Relaxed structures from a DFT study of Zn on Al's site in Al7BN8 (Cm)

They can include metastable forms and reference structures, such as a clean host or a free molecule. Learned potentials proposed many of the starting structures, and made any amorphous part.

A periodic cell (Al41B6N48Zn, charge -1), relaxed in r2SCAN:
96
Lattice="9.7657 0 0.0055 4.8829 -9.1373 0.0027 -0.0177 0 -10.5579" pbc="T T T"
Al 4.865 -3.043 -10.552
Al 4.996 -6.096 -10.534
N 12.877 -6.078 -10.543
Al 9.887 -3.051 -10.53
N 8.011 -3.035 -10.534
Al 5.01 -0.001 -10.532
Al 7.372 -4.545 -9.664
Al 2.496 -1.473 -9.651
N 5.348 -7.642 -9.632
Zn 7.357 -7.622 -9.621
N 10.396 -7.591 -9.629
Al 12.286 -7.582 -9.641
Al 2.48 -4.603 -9.649
N 10.366 -4.602 -9.633
N 5.488 -4.543 -9.638
N 5.504 -1.556 -9.63
Al 7.375 -1.554 -9.644
N 10.377 -1.503 -9.636
Al 4.947 -7.608 -7.856
Al 9.827 -7.645 -7.855
Al 4.954 -4.59 -7.862
Al 9.833 -4.565 -7.857
Al 4.953 -1.518 -7.859
Al 9.848 -1.533 -7.857
N 12.789 -7.487 -7.772
N 3.034 -4.703 -7.802
N 7.916 -4.453 -7.804
N 7.928 -1.652 -7.8
N 3.04 -1.409 -7.798
N 7.946 -7.776 -7.672
B 7.349 -9.115 -6.981
N 5.54 -6.096 -6.989
Al 7.384 -6.116 -6.981
N 10.581 -6.097 -7.01
B 12.21 -6.105 -6.993
Al 2.5 -3.051 -6.99
N 5.704 -3.054 -7.015
B 7.336 -3.054 -7.004
N 10.424 -3.053 -6.993
N 0.824 -0.003 -7.008
N 5.548 -0.017 -6.985
Al 7.383 -0.006 -6.977
N 12.745 -6.097 -5.39
N 7.863 -3.047 -5.408
N 2.979 -0.017 -5.363
Al 4.879 -6.095 -5.276
Al 9.888 -6.097 -5.255
N 3.132 -3.053 -5.261
Al 9.761 -3.052 -5.278
Al 5.009 -3.048 -5.259
Al 0.134 -0.005 -5.257
Al 4.875 -0.007 -5.273
N 8.012 -6.084 -5.245
N 8.02 -0.005 -5.25
Al 12.263 -7.651 -4.359
N 5.498 -7.592 -4.357
Al 7.382 -7.583 -4.358
N 10.382 -7.644 -4.357
N 5.493 -4.593 -4.359
Al 7.374 -4.594 -4.372
Al 2.498 -4.542 -4.369
N 10.384 -4.548 -4.359
Al 2.494 -1.568 -4.359
N 10.377 -1.558 -4.355
N 5.5 -1.506 -4.353
Al 7.38 -1.496 -4.364
Al 4.968 -7.625 -2.575
Al 9.841 -7.606 -2.576
Al 4.962 -4.557 -2.576
Al 9.839 -4.582 -2.58
Al 4.954 -1.535 -2.573
Al 9.848 -1.514 -2.574
N 12.816 -7.74 -2.519
N 7.928 -7.484 -2.525
N 7.927 -4.666 -2.548
N 3.045 -4.444 -2.528
N 3.039 -1.663 -2.528
N 7.93 -1.398 -2.524
Al 7.396 -9.132 -1.692
N 5.707 -6.087 -1.738
B 7.352 -6.071 -1.708
N 10.433 -6.093 -1.722
Al 12.269 -6.092 -1.705
N 10.594 -3.051 -1.732
B 2.461 -3.046 -1.719
N 5.549 -3.045 -1.711
Al 7.392 -3.042 -1.702
N 0.669 -0.003 -1.721
N 5.72 -0.002 -1.742
B 7.341 -0.004 -1.718
N 7.891 -6.002 -0.206
N 2.984 -3.057 -0.122
N 7.864 -0.011 -0.135
Al 9.757 -6.106 -0.001
N 3.189 -0.062 -0.02
Al 0.003 -0.003 -0.004

A periodic cell (Al41B6N48Zn, charge +1), relaxed in r2SCAN:
96
Lattice="9.7657 0 0.0055 4.8829 -9.1373 0.0027 -0.0177 0 -10.5579" pbc="T T T"
Al 5.032 -6.094 -10.547
N 8.013 -3.098 -10.534
Al 9.9 -3.082 -10.523
Al 5.051 -0.005 -10.536
Al 9.864 -6.122 -10.411
Zn 7.201 -7.835 -9.711
N 10.566 -7.645 -9.671
Al 12.409 -7.61 -9.658
N 8.136 -6.133 -9.726
Al 7.359 -1.569 -9.653
Al 2.479 -1.514 -9.672
N 5.275 -7.675 -9.638
Al 2.533 -4.608 -9.638
N 5.512 -4.551 -9.64
N 10.45 -4.566 -9.587
N 5.482 -1.573 -9.622
N 10.367 -1.518 -9.637
Al 7.375 -4.473 -9.48
N 8.249 -6.873 -8.324
Al 9.972 -7.493 -7.951
Al 4.966 -4.562 -7.855
Al 9.791 -1.561 -7.875
Al 4.941 -1.476 -7.852
Al 4.965 -7.606 -7.836
N 12.827 -7.47 -7.75
N 3.079 -4.698 -7.794
Al 9.822 -4.548 -7.84
N 7.892 -1.57 -7.798
N 2.989 -1.417 -7.756
N 7.9 -4.213 -7.694
N 10.355 -9.055 -7.022
Al 12.223 -9.089 -6.98
N 5.57 -6.087 -6.999
B 12.251 -6.076 -6.971
N 10.667 -6.038 -6.988
Al 7.393 -5.891 -7.041
Al 2.48 -3.122 -6.968
N 5.674 -2.998 -7.001
B 7.329 -2.961 -6.971
N 10.415 -3.034 -6.971
N 0.842 -0.061 -6.986
B 2.294 -0.44 -6.793
N 12.755 -6.094 -5.369
N 7.848 -3.001 -5.364
N 2.944 -0.08 -5.443
Al 4.872 -6.094 -5.288
N 8.011 -6.109 -5.323
Al 9.897 -6.095 -5.277
Al 4.985 -3.041 -5.257
Al 9.742 -3.048 -5.261
Al 4.869 0 -5.296
N 3.11 -3.074 -5.245
Al 0.062 -0.023 -5.233
N 7.969 0.001 -5.248
Al 7.34 -7.615 -4.484
N 5.477 -7.608 -4.38
N 10.341 -7.639 -4.354
Al 12.231 -7.642 -4.359
Al 2.469 -4.561 -4.359
N 5.493 -4.596 -4.371
Al 7.367 -4.585 -4.442
N 5.461 -1.491 -4.362
N 10.349 -4.557 -4.339
Al 2.467 -1.619 -4.326
N 10.363 -1.555 -4.342
Al 7.341 -1.485 -4.345
Al 4.914 -7.671 -2.601
Al 9.826 -7.608 -2.568
N 7.872 -7.472 -2.605
N 7.877 -4.777 -2.566
Al 9.827 -4.613 -2.562
Al 4.915 -4.546 -2.603
Al 4.939 -1.543 -2.577
Al 9.817 -1.542 -2.568
N 12.777 -7.749 -2.522
N 3.011 -4.466 -2.523
N 3.025 -1.677 -2.531
N 7.903 -1.437 -2.521
B 7.201 -6.127 -2.226
N 5.744 -6.113 -1.807
N 5.697 -0.014 -1.758
N 10.365 -6.107 -1.651
Al 12.233 -6.109 -1.683
B 2.448 -3.073 -1.71
N 5.532 -3.065 -1.725
Al 7.363 -3.083 -1.694
N 10.571 -3.071 -1.732
N 0.655 -0.019 -1.733
Al 2.49 -0.029 -1.717
B 7.322 -0.036 -1.716
N 7.869 -0.064 -0.167
N 2.995 -3.068 -0.128
N 3.221 -0.118 -0.056
N 12.947 -6.074 -0.004
Al 4.885 -3.054 -0.001
Al 9.737 -0.053 -0.022

A periodic cell (Al41B6N48Zn, charge +3), relaxed in r2SCAN:
96
Lattice="9.7657 0 0.0055 4.8829 -9.1373 0.0027 -0.0177 0 -10.5579" pbc="T T T"
Al 9.989 -6.158 -10.469
N 8.011 -3.096 -10.533
Al 9.892 -3.066 -10.541
Zn 7.158 -7.891 -9.759
N 10.556 -7.675 -9.675
Al 12.401 -7.63 -9.675
Al 7.361 -1.558 -9.653
Al 2.481 -1.533 -9.665
N 5.302 -7.651 -9.639
Al 2.516 -4.611 -9.639
N 5.514 -4.572 -9.64
N 10.391 -4.585 -9.595
N 5.48 -1.589 -9.624
N 10.37 -1.512 -9.638
N 8.276 -6.112 -9.507
Al 7.339 -4.385 -9.444
N 8.329 -6.738 -8.356
Al 10.099 -7.549 -7.933
Al 4.935 -4.565 -7.856
Al 4.941 -1.498 -7.852
Al 9.795 -1.546 -7.875
Al 4.931 -7.606 -7.828
N 12.792 -7.478 -7.77
N 3.046 -4.706 -7.802
Al 9.837 -4.493 -7.815
N 7.895 -1.582 -7.799
N 2.991 -1.402 -7.759
N 7.912 -4.208 -7.68
N 10.365 -9.087 -7.015
Al 12.235 -9.119 -6.967
N 5.561 -6.093 -7.011
B 12.251 -6.07 -6.982
N 10.612 -6.029 -7
Al 7.351 -5.82 -6.962
Al 2.488 -3.107 -6.961
N 5.673 -3.016 -7.006
N 10.426 -3.006 -6.965
N 0.849 -0.038 -6.998
B 7.33 -2.95 -6.949
B 2.292 -0.443 -6.781
N 12.732 -6.095 -5.403
N 7.846 -3.002 -5.364
N 2.941 -0.078 -5.442
Al 4.861 -6.096 -5.284
N 8.005 -6.105 -5.305
Al 9.884 -6.096 -5.261
Al 4.986 -3.045 -5.255
Al 9.743 -3.035 -5.254
Al 4.864 -0.013 -5.291
N 3.115 -3.073 -5.247
Al 0.068 -0.021 -5.23
N 7.977 -0.004 -5.25
Al 7.332 -7.619 -4.477
Al 12.227 -7.65 -4.371
N 5.472 -7.602 -4.382
N 10.337 -7.646 -4.368
Al 2.463 -4.556 -4.37
N 5.489 -4.604 -4.374
Al 7.362 -4.575 -4.418
N 5.462 -1.497 -4.363
N 10.344 -4.555 -4.35
Al 2.467 -1.624 -4.322
Al 7.34 -1.483 -4.34
N 10.366 -1.549 -4.339
Al 4.913 -7.677 -2.607
Al 9.826 -7.623 -2.589
N 7.871 -7.472 -2.594
N 7.877 -4.778 -2.556
Al 9.825 -4.609 -2.575
Al 4.913 -4.545 -2.61
Al 4.942 -1.554 -2.583
Al 9.816 -1.54 -2.571
N 12.778 -7.756 -2.533
N 3.008 -4.467 -2.532
N 3.026 -1.687 -2.521
N 7.903 -1.435 -2.515
B 7.198 -6.125 -2.234
N 5.745 -6.117 -1.796
N 5.697 -0.02 -1.767
N 10.373 -6.117 -1.683
Al 12.245 -6.114 -1.719
B 2.44 -3.077 -1.727
N 5.528 -3.073 -1.721
Al 7.356 -3.081 -1.697
N 10.569 -3.076 -1.736
N 0.657 -0.017 -1.728
Al 2.488 -0.041 -1.737
B 7.324 -0.042 -1.738
N 7.869 -0.061 -0.166
N 2.979 -3.08 -0.12
Al 5.005 -6.082 -0.011
N 12.91 -6.082 -0.008
Al 4.878 -3.062 -0.008
N 3.23 -0.099 -0.047
Al 9.731 -0.06 -0.032
Al 5.089 -0.038 0.003

A periodic cell (Al41B6N48Zn, charge +3, atomic moments summing to 1.4 μB), relaxed in r2SCAN:
96
Lattice="9.7657 0 0.0055 4.8829 -9.1373 0.0027 -0.0177 0 -10.5579" pbc="T T T"
Al 5.061 -0.028 -10.551
Al 9.994 -6.11 -10.455
N 8.02 -3.094 -10.538
Al 9.907 -3.062 -10.535
Zn 7.107 -7.909 -9.793
N 10.529 -7.649 -9.664
Al 12.399 -7.623 -9.673
Al 7.359 -1.557 -9.654
Al 2.484 -1.529 -9.668
N 5.255 -7.656 -9.642
N 8.171 -6.182 -9.55
Al 2.524 -4.598 -9.637
N 5.524 -4.574 -9.644
N 10.415 -4.567 -9.585
N 5.482 -1.582 -9.624
N 10.37 -1.506 -9.637
Al 7.343 -4.371 -9.454
N 8.265 -6.792 -8.396
Al 10.136 -7.522 -7.903
Al 4.941 -4.565 -7.857
Al 4.94 -1.496 -7.853
Al 9.798 -1.548 -7.874
Al 4.923 -7.614 -7.83
N 12.782 -7.48 -7.764
N 3.059 -4.703 -7.797
Al 9.855 -4.496 -7.816
N 7.895 -1.591 -7.8
N 2.992 -1.403 -7.758
N 7.923 -4.229 -7.692
N 10.361 -9.083 -7.012
Al 12.235 -9.124 -6.964
N 5.568 -6.099 -7.016
B 12.251 -6.063 -6.966
N 10.634 -6.015 -6.985
Al 7.353 -5.826 -6.951
Al 2.493 -3.107 -6.961
N 5.682 -3.018 -7.008
B 7.336 -2.958 -6.956
N 10.431 -3.005 -6.963
N 0.848 -0.041 -6.996
B 2.294 -0.441 -6.782
N 12.745 -6.095 -5.393
N 7.851 -3.009 -5.37
N 2.944 -0.079 -5.442
Al 4.866 -6.099 -5.283
N 8.016 -6.111 -5.305
Al 9.898 -6.092 -5.254
Al 4.992 -3.047 -5.256
Al 9.749 -3.036 -5.255
Al 4.866 -0.014 -5.283
N 3.12 -3.073 -5.247
Al 0.069 -0.022 -5.23
N 7.978 -0.005 -5.248
Al 7.334 -7.624 -4.473
N 5.476 -7.604 -4.381
N 10.339 -7.645 -4.362
Al 12.231 -7.649 -4.368
Al 2.47 -4.555 -4.366
N 5.497 -4.605 -4.375
Al 7.368 -4.576 -4.418
N 5.467 -1.5 -4.363
N 10.35 -4.551 -4.345
Al 2.47 -1.626 -4.323
Al 7.345 -1.487 -4.342
N 10.368 -1.549 -4.34
Al 4.913 -7.678 -2.607
Al 9.823 -7.62 -2.582
N 7.871 -7.472 -2.596
N 7.88 -4.778 -2.558
Al 9.829 -4.602 -2.573
Al 4.916 -4.545 -2.61
Al 4.944 -1.553 -2.582
Al 9.819 -1.54 -2.572
N 12.776 -7.754 -2.529
N 3.011 -4.468 -2.529
N 3.029 -1.688 -2.526
N 7.905 -1.433 -2.517
B 7.197 -6.126 -2.235
N 5.744 -6.118 -1.798
N 5.694 -0.016 -1.763
N 10.364 -6.11 -1.674
Al 12.241 -6.11 -1.717
B 2.447 -3.076 -1.725
N 5.533 -3.072 -1.722
Al 7.36 -3.079 -1.702
N 10.574 -3.073 -1.733
N 0.656 -0.018 -1.728
Al 2.489 -0.045 -1.739
B 7.319 -0.039 -1.736
N 7.853 -0.06 -0.166
N 2.991 -3.074 -0.123
N 3.225 -0.107 -0.055
Al 4.997 -6.084 -0.015
N 12.902 -6.075 -0.007
Al 4.881 -3.056 -0.01
Al 9.715 -0.063 -0.035

A periodic cell (Al41B6N48Zn, atomic moments summing to 0.7 μB), relaxed in r2SCAN:
96
Lattice="9.7657 0 0.0055 4.8829 -9.1373 0.0027 -0.0177 0 -10.5579" pbc="T T T"
Al 4.984 -6.081 -10.551
N 12.873 -6.086 -10.545
N 8.02 -3.051 -10.543
Al 9.897 -3.048 -10.538
Al 5.047 -0.015 -10.545
Al 2.48 -4.606 -9.652
Al 7.361 -4.537 -9.657
N 5.372 -7.616 -9.625
Zn 7.366 -7.636 -9.623
N 10.379 -7.597 -9.633
Al 12.27 -7.582 -9.641
N 10.363 -4.605 -9.642
N 5.486 -4.546 -9.642
N 5.51 -1.564 -9.635
Al 7.384 -1.565 -9.645
Al 2.498 -1.484 -9.636
N 10.382 -1.496 -9.636
Al 9.845 -7.657 -7.852
Al 4.948 -4.594 -7.864
Al 9.834 -4.572 -7.862
Al 4.96 -1.53 -7.861
Al 9.844 -1.54 -7.855
Al 4.939 -7.613 -7.841
N 12.787 -7.5 -7.784
N 3.03 -4.709 -7.808
N 7.918 -4.47 -7.814
N 7.927 -1.665 -7.803
N 3.045 -1.418 -7.798
N 7.936 -7.803 -7.68
N 5.537 -6.1 -6.994
Al 7.373 -6.109 -6.98
N 10.581 -6.104 -7.019
B 12.215 -6.109 -6.999
Al 2.5 -3.06 -6.987
N 5.708 -3.063 -7.02
B 7.336 -3.059 -7.003
N 10.424 -3.059 -6.999
N 0.822 -0.009 -7.011
B 2.462 -0.01 -6.968
N 5.55 -0.027 -6.99
Al 7.386 -0.02 -6.979
N 12.746 -6.103 -5.399
N 7.867 -3.057 -5.412
N 2.985 -0.023 -5.375
Al 4.879 -6.101 -5.278
N 8.023 -6.101 -5.257
Al 9.9 -6.104 -5.261
N 3.14 -3.058 -5.262
Al 5.016 -3.056 -5.262
Al 9.766 -3.055 -5.282
Al 0.134 -0.011 -5.256
Al 4.885 -0.016 -5.276
N 8.025 -0.013 -5.255
N 10.386 -7.651 -4.363
Al 12.266 -7.658 -4.368
N 5.501 -7.597 -4.36
Al 7.382 -7.593 -4.368
N 5.499 -4.602 -4.362
Al 7.377 -4.606 -4.384
N 10.385 -4.552 -4.365
Al 2.499 -4.547 -4.375
Al 2.496 -1.573 -4.366
N 10.381 -1.561 -4.354
N 5.504 -1.513 -4.357
Al 7.384 -1.502 -4.37
Al 4.965 -7.628 -2.582
Al 9.849 -7.612 -2.587
Al 4.96 -4.559 -2.585
Al 9.848 -4.581 -2.588
Al 4.965 -1.541 -2.58
Al 9.851 -1.515 -2.575
N 12.815 -7.745 -2.526
N 7.932 -7.49 -2.535
N 7.93 -4.682 -2.55
N 3.045 -4.447 -2.532
N 3.045 -1.661 -2.526
N 7.936 -1.401 -2.526
N 5.73 -0.006 -1.751
Al 7.4 -9.129 -1.709
N 5.708 -6.09 -1.747
B 7.347 -6.08 -1.747
N 10.435 -6.097 -1.732
Al 12.273 -6.096 -1.713
N 5.553 -3.051 -1.717
B 2.464 -3.046 -1.724
Al 7.394 -3.045 -1.711
N 10.6 -3.05 -1.738
N 0.676 0 -1.717
B 7.352 -0.006 -1.73
N 7.886 -6.023 -0.231
N 2.988 -3.05 -0.124
N 7.871 -0.009 -0.127
Al 9.784 -6.111 -0.015
Al 4.888 -3.047 -0.002
N 3.216 -0.062 -0.023
Al 0.01 -0.003 -0.004

A periodic cell (Al41B6N48Zn, charge +2, atomic moments summing to 0.7 μB), relaxed in r2SCAN:
96
Lattice="9.7657 0 0.0055 4.8829 -9.1373 0.0027 -0.0177 0 -10.5579" pbc="T T T"
N 8.013 -3.103 -10.534
Al 9.899 -3.075 -10.531
Al 5.062 -0.025 -10.547
Al 9.924 -6.137 -10.436
Zn 7.188 -7.875 -9.712
N 10.556 -7.662 -9.673
Al 12.399 -7.622 -9.666
Al 7.364 -1.565 -9.653
Al 2.483 -1.53 -9.671
N 5.299 -7.663 -9.639
N 8.203 -6.131 -9.594
Al 2.525 -4.607 -9.64
N 5.514 -4.563 -9.641
N 10.428 -4.574 -9.594
N 5.485 -1.582 -9.624
N 10.37 -1.514 -9.638
Al 7.356 -4.432 -9.458
N 8.278 -6.804 -8.351
Al 10.029 -7.517 -7.943
Al 4.947 -4.561 -7.856
Al 9.792 -1.553 -7.876
Al 4.942 -1.488 -7.854
Al 4.941 -7.604 -7.834
N 12.808 -7.474 -7.763
N 3.062 -4.701 -7.798
Al 9.836 -4.519 -7.832
N 7.893 -1.575 -7.798
N 2.989 -1.406 -7.757
N 7.909 -4.212 -7.686
N 10.357 -9.069 -7.022
Al 12.227 -9.102 -6.975
N 5.564 -6.089 -7.007
B 12.244 -6.071 -6.974
N 10.641 -6.033 -6.995
Al 7.37 -5.856 -7.003
Al 2.485 -3.114 -6.966
N 5.676 -3.006 -7.004
B 7.332 -2.956 -6.96
N 10.422 -3.018 -6.969
N 0.847 -0.047 -6.993
B 2.292 -0.442 -6.784
N 12.744 -6.095 -5.383
N 7.848 -3.001 -5.364
N 2.942 -0.079 -5.441
Al 4.865 -6.094 -5.287
N 8.01 -6.108 -5.317
Al 9.894 -6.094 -5.271
Al 4.986 -3.044 -5.257
Al 9.743 -3.04 -5.26
Al 4.867 -0.007 -5.294
N 3.112 -3.072 -5.247
Al 0.064 -0.02 -5.233
N 7.972 -0.001 -5.25
Al 7.335 -7.616 -4.482
N 5.474 -7.603 -4.38
N 10.336 -7.643 -4.36
Al 12.227 -7.645 -4.366
Al 2.466 -4.558 -4.365
N 5.491 -4.6 -4.372
Al 7.365 -4.58 -4.433
N 5.461 -1.494 -4.363
N 10.346 -4.554 -4.345
Al 2.466 -1.622 -4.322
N 10.363 -1.55 -4.341
Al 7.341 -1.484 -4.343
Al 4.913 -7.675 -2.604
Al 9.826 -7.615 -2.578
N 7.871 -7.47 -2.6
N 7.878 -4.777 -2.565
Al 9.827 -4.61 -2.569
Al 4.914 -4.546 -2.606
Al 4.941 -1.549 -2.581
Al 9.818 -1.54 -2.569
N 12.777 -7.752 -2.528
N 3.01 -4.468 -2.527
N 3.027 -1.681 -2.526
N 7.904 -1.436 -2.517
B 7.199 -6.124 -2.234
N 5.747 -6.116 -1.8
N 5.698 -0.017 -1.763
N 10.367 -6.112 -1.663
Al 12.237 -6.112 -1.7
B 2.446 -3.076 -1.718
N 5.531 -3.069 -1.723
Al 7.361 -3.083 -1.696
N 10.571 -3.073 -1.734
N 0.657 -0.017 -1.73
Al 2.49 -0.034 -1.728
B 7.324 -0.039 -1.728
N 7.869 -0.062 -0.166
N 2.991 -3.074 -0.128
N 3.223 -0.11 -0.051
Al 5.023 -6.089 0
N 12.928 -6.081 -0.005
Al 4.883 -3.059 -0.004
Al 9.735 -0.055 -0.025

A periodic cell (Al41B6N48Zn, charge -3), relaxed in r2SCAN:
96
Lattice="9.7657 0 0.0055 4.8829 -9.1373 0.0027 -0.0177 0 -10.5579" pbc="T T T"
N 7.988 -3.039 -10.526
Al 9.863 -3.031 -10.536
Al 4.98 -0.014 -10.538
N 10.379 -7.594 -9.656
Al 12.274 -7.583 -9.712
Al 2.481 -4.595 -9.721
Al 7.37 -4.556 -9.668
N 10.365 -4.585 -9.656
N 5.34 -7.629 -9.636
Zn 7.354 -7.601 -9.625
N 5.488 -4.55 -9.642
N 5.484 -1.562 -9.622
Al 7.356 -1.564 -9.624
Al 2.48 -1.463 -9.629
N 10.358 -1.489 -9.625
Al 4.928 -7.596 -7.861
Al 9.815 -7.64 -7.876
N 12.772 -7.503 -7.855
N 3.027 -4.679 -7.886
Al 4.942 -4.598 -7.867
Al 9.825 -4.564 -7.881
Al 4.941 -1.517 -7.851
N 7.909 -4.457 -7.808
N 7.915 -1.652 -7.781
Al 9.835 -1.525 -7.847
N 3.03 -1.407 -7.777
N 7.937 -7.773 -7.661
N 10.549 -6.095 -7.063
B 12.208 -6.109 -7.081
N 5.693 -9.134 -7.006
B 7.355 -9.116 -6.967
Al 12.264 -9.111 -6.965
N 5.523 -6.094 -6.966
Al 7.369 -6.114 -6.96
Al 2.5 -3.079 -6.981
N 5.697 -3.051 -7.017
N 10.419 -3.054 -7.003
B 7.337 -3.045 -6.989
N 5.543 -0.008 -6.994
N 12.708 -6.095 -5.617
N 7.875 -3.035 -5.411
N 2.994 -0.025 -5.366
Al 5.007 -9.135 -5.251
Al 9.779 -9.128 -5.264
Al 9.921 -6.093 -5.27
Al 9.782 -3.062 -5.273
Al 5.001 -3.049 -5.257
N 12.897 -9.093 -5.231
Al 4.809 -6.093 -5.215
N 8.031 -6.083 -5.241
N 3.128 -3.096 -5.244
N 5.524 -7.61 -4.367
Al 7.393 -7.585 -4.35
N 10.405 -7.632 -4.363
N 5.519 -4.569 -4.372
Al 7.384 -4.591 -4.366
N 10.407 -4.55 -4.363
Al 2.493 -1.586 -4.357
N 10.372 -1.555 -4.357
N 5.497 -1.502 -4.357
Al 7.381 -1.469 -4.36
Al 12.332 -7.504 -4.281
Al 2.567 -4.683 -4.292
Al 4.863 -7.555 -2.607
Al 9.877 -7.613 -2.579
Al 4.857 -4.625 -2.612
Al 9.875 -4.566 -2.582
Al 4.931 -1.555 -2.572
Al 9.822 -1.486 -2.572
N 7.954 -7.477 -2.524
N 7.949 -4.678 -2.547
N 3.022 -1.583 -2.53
N 7.914 -1.471 -2.526
N 12.747 -7.957 -2.419
N 2.979 -4.219 -2.429
Al 12.353 -6.087 -1.91
N 5.524 -9.095 -1.732
Al 7.372 -9.088 -1.695
N 5.747 -6.084 -1.729
B 7.373 -6.063 -1.714
N 10.473 -6.089 -1.749
N 5.523 -3.085 -1.729
Al 7.368 -3.083 -1.708
B 2.45 -2.968 -1.701
N 10.558 -2.997 -1.72
B 7.326 -0.074 -1.697
N 5.684 -0.047 -1.727
N 7.923 -5.99 -0.208
N 12.89 -6.077 -0.072
N 2.977 -3.002 -0.087
N 7.851 -0.057 -0.098
Al 14.635 -9.126 -0.003
Al 5.002 -6.095 -0.002
Al 9.79 -6.093 -0.039
Al 4.872 -3.051 -0.006
N 3.163 -0.061 -0.013

A periodic cell (Al41B6N48Zn, charge -2, atomic moments summing to 0.4 μB), relaxed in r2SCAN:
96
Lattice="9.7657 0 0.0055 4.8829 -9.1373 0.0027 -0.0177 0 -10.5579" pbc="T T T"
Al 4.991 -6.096 -10.543
N 8.004 -3.038 -10.528
Al 9.879 -3.041 -10.531
Al 4.995 -0.011 -10.533
Al 12.277 -7.581 -9.676
Al 2.484 -4.602 -9.684
Al 7.375 -4.55 -9.664
N 5.34 -7.637 -9.631
Zn 7.358 -7.616 -9.62
N 10.384 -7.594 -9.641
N 10.37 -4.594 -9.643
N 5.492 -4.548 -9.637
N 5.494 -1.561 -9.622
Al 7.365 -1.564 -9.633
Al 2.489 -1.47 -9.638
N 10.367 -1.496 -9.625
Al 4.939 -7.601 -7.855
Al 9.822 -7.645 -7.861
Al 4.952 -4.594 -7.862
Al 9.833 -4.567 -7.867
Al 4.946 -1.519 -7.852
N 12.78 -7.498 -7.812
N 3.035 -4.69 -7.846
N 7.917 -4.461 -7.805
N 7.921 -1.656 -7.785
Al 9.844 -1.532 -7.847
N 3.036 -1.409 -7.784
N 7.943 -7.775 -7.659
B 7.355 -9.116 -6.972
Al 12.264 -9.13 -6.964
N 5.532 -6.095 -6.972
Al 7.377 -6.115 -6.964
N 10.566 -6.099 -7.034
B 12.213 -6.117 -7.039
Al 2.502 -3.068 -6.984
N 5.704 -3.051 -7.014
N 10.424 -3.056 -6.994
B 7.343 -3.042 -6.996
N 0.816 0 -7.005
N 5.546 -0.015 -6.986
N 12.728 -6.1 -5.517
N 7.874 -3.041 -5.406
N 2.99 -0.022 -5.362
Al 9.908 -6.097 -5.26
Al 9.777 -3.058 -5.271
Al 5.009 -3.048 -5.256
Al 0.131 -0.004 -5.252
Al 4.889 0.001 -5.265
N 12.902 -9.117 -5.235
Al 4.848 -6.096 -5.24
N 8.027 -6.085 -5.238
N 3.133 -3.078 -5.25
N 5.516 -7.604 -4.36
Al 7.393 -7.586 -4.35
N 10.402 -7.64 -4.357
N 5.51 -4.58 -4.364
Al 7.383 -4.594 -4.367
N 10.403 -4.551 -4.359
Al 2.498 -1.578 -4.356
N 10.379 -1.557 -4.352
N 5.503 -1.504 -4.352
Al 7.385 -1.484 -4.357
Al 12.305 -7.581 -4.316
Al 2.539 -4.613 -4.329
Al 4.918 -7.587 -2.589
Al 9.862 -7.612 -2.575
Al 4.912 -4.596 -2.593
Al 9.86 -4.575 -2.579
Al 4.946 -1.548 -2.569
Al 9.838 -1.5 -2.569
N 12.781 -7.873 -2.453
N 7.946 -7.484 -2.522
N 7.942 -4.673 -2.545
N 3.012 -4.31 -2.465
N 3.034 -1.62 -2.529
N 7.927 -1.442 -2.522
Al 12.32 -6.09 -1.811
N 5.538 -9.114 -1.723
Al 7.385 -9.112 -1.691
N 5.734 -6.086 -1.726
B 7.369 -6.066 -1.705
N 10.462 -6.093 -1.738
N 5.537 -3.071 -1.719
Al 7.381 -3.065 -1.701
B 2.46 -3.008 -1.707
N 10.577 -3.023 -1.723
N 5.702 -0.026 -1.73
B 7.337 -0.042 -1.697
N 7.915 -5.994 -0.204
N 2.983 -3.03 -0.099
N 7.858 -0.037 -0.11
Al 14.645 -9.135 0.004
Al 9.781 -6.099 -0.022
N 12.893 -6.08 -0.032
Al 4.88 -3.049 0.003
N 3.179 -0.069 -0.017
